Relaxed structures: P4/mmm MnGa(001) on R-3m Ti8C5(01-12)

5 cells of MnGa(001) on 1 of Ti8C5(01-12), with [2-10] along [01-1-1]; the film is strained by −1.1% and −1.8% in the plane and +1.6% along its normal. The learned potential PET-MAD placed the film on the substrate, for up to three pairs of terminations. DFT then relaxed up to 6 Å on each side of the interface, with the rest of the substrate held and the rest of the film rigid, and the same atoms of each slab alone.

The interface (15 C, 20 Ga, 20 Mn and 24 Ti atoms), relaxed in r2SCAN+rVV10:
79
Lattice="6.0741 0 0 0 6.117 0 0 0 40.32" pbc="T T F"
C 1.436 1.53 7.259
C 1.437 4.582 7.261
Ti 0.032 3.06 7.424
Ti 2.856 6.114 7.404
Ti 2.874 3.056 7.468
Ti 0.007 6.116 7.468
Ti 1.482 1.488 9.495
Ti 4.443 1.484 9.527
C 2.949 3.057 9.486
Ti 1.482 4.628 9.495
Ti 4.444 4.632 9.527
C 2.962 6.116 9.474
C 6.019 6.115 9.485
C 4.498 1.528 11.625
Ti 3.066 3.058 11.626
C 4.499 4.586 11.624
Ti 3.049 6.116 11.574
Ti 5.929 6.116 11.619
Ti 5.944 3.057 11.664
Ti 4.558 1.564 13.719
Ti 4.563 4.545 13.72
Ti 1.452 1.573 13.818
C 3.012 3.056 13.794
C 6.042 3.057 13.755
Ti 1.456 4.541 13.822
C 6.05 6.114 13.756
C 1.502 1.528 15.911
Ti 0.053 3.06 15.853
Ti 2.948 3.051 15.92
C 1.514 4.583 15.916
Ti 0.058 6.109 15.88
Ti 2.941 6.115 16.01
Ti 4.42 1.4 18
Ti 1.402 1.523 17.975
Ti 4.563 4.537 17.982
Ti 1.523 4.673 18.001
C 5.995 6.103 18.004
C 2.974 6.095 18.21
C 2.983 3.039 18.573
Mn 5.994 6.07 20.021
Mn 3.409 4.868 20.147
Mn 2.57 1.152 20.173
Mn 4.782 2.618 20.196
Mn 1.201 3.425 20.226
Ga 4.238 0.558 21.986
Ga 0.551 1.731 21.979
Ga 5.418 4.286 21.985
Ga 1.733 5.456 21.977
Ga 2.993 3.011 22.054
Mn 2.384 1.163 23.839
Mn 4.813 2.4 23.835
Mn 1.161 3.615 23.831
Mn 3.589 4.85 23.846
Mn 6.025 6.067 23.857
Ga 4.202 0.56 25.677
Ga 0.557 1.784 25.677
Ga 2.987 3.007 25.677
Ga 5.417 4.231 25.677
Ga 1.772 5.454 25.677
Mn 2.379 1.172 27.526
Mn 4.809 2.395 27.526
Mn 1.165 3.619 27.526
Mn 3.594 4.842 27.526
Mn 6.024 6.066 27.526
Ga 4.202 0.56 29.376
Ga 0.557 1.784 29.376
Ga 2.987 3.007 29.376
Ga 5.417 4.231 29.376
Ga 1.772 5.454 29.376
Mn 2.379 1.172 31.226
Mn 4.809 2.395 31.226
Mn 1.165 3.619 31.226
Mn 3.594 4.842 31.226
Mn 6.024 6.066 31.226
Ga 4.202 0.56 33.075
Ga 0.557 1.784 33.075
Ga 2.987 3.007 33.075
Ga 5.417 4.231 33.075
Ga 1.772 5.454 33.075

The slab of R-3m Ti8C5(01-12) alone (15 C and 24 Ti atoms), relaxed in r2SCAN+rVV10:
39
Lattice="6.0741 0 0 0 6.117 0 0 0 24" pbc="T T F"
C 1.436 1.53 6.57
C 1.437 4.582 6.571
Ti 0.032 3.06 6.734
Ti 2.856 6.114 6.714
Ti 2.874 3.056 6.779
Ti 0.007 6.116 6.778
Ti 1.482 1.488 8.805
Ti 4.443 1.484 8.838
C 2.949 3.057 8.796
Ti 1.482 4.628 8.805
Ti 4.444 4.632 8.837
C 2.962 6.116 8.784
C 6.019 6.115 8.795
C 4.498 1.528 10.935
Ti 3.066 3.058 10.937
C 4.499 4.586 10.934
Ti 3.049 6.116 10.884
Ti 5.929 6.116 10.929
Ti 5.944 3.057 10.975
Ti 4.557 1.578 13.029
Ti 4.557 4.537 13.028
Ti 1.444 1.573 13.131
C 2.999 3.058 13.08
C 6.038 3.058 13.08
Ti 1.444 4.542 13.131
C 6.035 6.116 13.086
C 1.505 1.529 15.23
Ti 0.07 3.058 15.195
Ti 2.955 3.058 15.22
C 1.505 4.587 15.23
Ti 0.062 6.116 15.221
Ti 2.953 6.116 15.23
Ti 1.563 1.473 17.287
Ti 4.494 1.46 17.31
Ti 1.563 4.643 17.286
Ti 4.494 4.656 17.31
C 3.032 0 17.394
C 6.041 0 17.443
C 3.075 3.058 17.428

The strained slab of P4/mmm MnGa(001) alone (20 Ga and 20 Mn atoms), relaxed in r2SCAN+rVV10:
40
Lattice="6.0741 0 0 0 6.117 0 0 0 26.88" pbc="T T F"
Mn 2.381 1.164 6.982
Mn 4.811 2.387 6.982
Mn 1.167 3.611 6.982
Mn 3.596 4.834 6.982
Mn 6.026 6.058 6.982
Ga 4.204 0.552 8.831
Ga 0.559 1.776 8.831
Ga 2.989 2.999 8.831
Ga 5.418 4.223 8.831
Ga 1.774 5.446 8.831
Mn 2.381 1.164 10.67
Mn 4.811 2.387 10.67
Mn 1.167 3.611 10.67
Mn 3.596 4.834 10.67
Mn 6.026 6.058 10.67
Ga 4.204 0.552 12.515
Ga 0.559 1.776 12.515
Ga 2.989 2.999 12.515
Ga 5.418 4.223 12.515
Ga 1.774 5.446 12.515
Mn 2.381 1.164 14.365
Mn 4.811 2.387 14.365
Mn 1.167 3.611 14.365
Mn 3.596 4.834 14.365
Mn 6.026 6.058 14.365
Ga 4.204 0.552 16.215
Ga 0.559 1.776 16.215
Ga 2.989 2.999 16.215
Ga 5.418 4.223 16.215
Ga 1.774 5.446 16.215
Mn 2.381 1.164 18.064
Mn 4.811 2.387 18.064
Mn 1.167 3.611 18.064
Mn 3.596 4.834 18.064
Mn 6.026 6.058 18.064
Ga 4.204 0.552 19.914
Ga 0.559 1.776 19.914
Ga 2.989 2.999 19.914
Ga 5.418 4.223 19.914
Ga 1.774 5.446 19.914

The interface (15 C, 20 Ga, 20 Mn and 24 Ti atoms), relaxed in r2SCAN+rVV10:
79
Lattice="6.0741 0 0 0 6.117 0 0 0 40.32" pbc="T T F"
C 2.959 3.055 7.209
C 5.948 6.115 7.204
C 5.959 3.057 7.274
Ti 1.358 1.585 7.362
Ti 4.506 1.587 7.353
Ti 1.357 4.527 7.363
Ti 4.505 4.529 7.355
Ti 6.046 0 9.439
C 1.42 1.528 9.419
Ti 2.87 3.057 9.434
Ti 6.041 3.057 9.423
C 1.419 4.585 9.419
Ti 2.865 6.116 9.449
Ti 1.478 1.484 11.513
Ti 1.478 4.635 11.512
Ti 4.434 1.489 11.62
C 2.962 3.058 11.557
Ti 4.434 4.628 11.62
C 2.959 6.116 11.565
C 5.993 6.115 11.56
Ti 3.037 0.003 13.664
Ti 5.934 0.001 13.706
C 4.492 1.53 13.709
Ti 3.05 3.057 13.717
C 4.492 4.586 13.704
Ti 5.948 3.055 13.756
Ti 4.541 1.569 15.795
Ti 4.547 4.546 15.786
C 6.037 0.009 15.854
C 2.982 3.061 15.864
C 6.028 3.057 15.862
Ti 1.427 4.546 15.912
Ti 1.431 1.577 15.971
Ti 2.972 3.149 17.937
Ti 6.029 6.05 17.926
Ti 0.066 3.063 18.003
C 1.474 4.615 18.022
Ti 2.863 0.06 18.069
C 1.452 1.548 18.228
Mn 1.392 4.624 20.07
Mn 0.148 1.107 20.207
Mn 2.542 2.017 20.216
Mn 4.871 3.432 20.272
Mn 3.922 5.832 20.35
Ga 1.964 0.303 22.05
Ga 0.757 2.829 22.042
Ga 4.4 1.58 22.069
Ga 3.123 3.998 22.057
Ga 5.693 5.24 22.053
Mn 0.158 0.963 23.89
Mn 2.57 2.17 23.889
Mn 5.003 3.404 23.876
Mn 1.367 4.624 23.926
Mn 3.804 5.847 23.866
Ga 1.973 0.343 25.721
Ga 4.403 1.566 25.721
Ga 0.758 2.79 25.721
Ga 3.188 4.013 25.721
Ga 5.618 5.237 25.721
Mn 0.151 0.955 27.57
Mn 2.58 2.178 27.57
Mn 5.01 3.401 27.57
Mn 1.366 4.625 27.57
Mn 3.795 5.848 27.57
Ga 1.973 0.343 29.42
Ga 4.403 1.566 29.42
Ga 0.758 2.79 29.42
Ga 3.188 4.013 29.42
Ga 5.618 5.237 29.42
Mn 0.151 0.955 31.27
Mn 2.58 2.178 31.27
Mn 5.01 3.401 31.27
Mn 1.366 4.625 31.27
Mn 3.795 5.848 31.27
Ga 1.973 0.343 33.119
Ga 4.403 1.566 33.119
Ga 0.758 2.79 33.119
Ga 3.188 4.013 33.119
Ga 5.618 5.237 33.119

The slab of R-3m Ti8C5(01-12) alone (15 C and 24 Ti atoms), relaxed in r2SCAN+rVV10:
39
Lattice="6.0741 0 0 0 6.117 0 0 0 24" pbc="T T F"
C 2.959 3.055 6.573
C 5.959 3.057 6.638
C 5.948 6.115 6.568
Ti 1.358 1.585 6.726
Ti 4.506 1.587 6.718
Ti 1.357 4.527 6.727
Ti 4.505 4.529 6.72
Ti 6.046 0 8.803
C 1.42 1.528 8.783
Ti 2.87 3.057 8.798
Ti 6.041 3.057 8.787
C 1.419 4.585 8.783
Ti 2.865 6.116 8.814
Ti 1.478 1.484 10.878
C 2.962 3.058 10.921
Ti 1.478 4.635 10.876
C 2.959 6.116 10.929
C 5.993 6.115 10.924
Ti 4.434 1.489 10.985
Ti 4.434 4.628 10.985
Ti 3.047 0 13.034
Ti 5.931 0 13.075
C 4.497 1.53 13.077
Ti 3.069 3.058 13.085
Ti 5.948 3.058 13.12
C 4.497 4.586 13.077
C 6.05 0 15.217
Ti 1.45 1.571 15.237
Ti 4.569 1.579 15.188
C 2.994 3.058 15.221
C 6.041 3.058 15.211
Ti 1.45 4.545 15.237
Ti 4.569 4.537 15.188
Ti 0.069 0 17.247
Ti 2.882 0 17.31
Ti 0.089 3.058 17.291
Ti 2.926 3.058 17.251
C 1.503 1.516 17.439
C 1.503 4.6 17.439
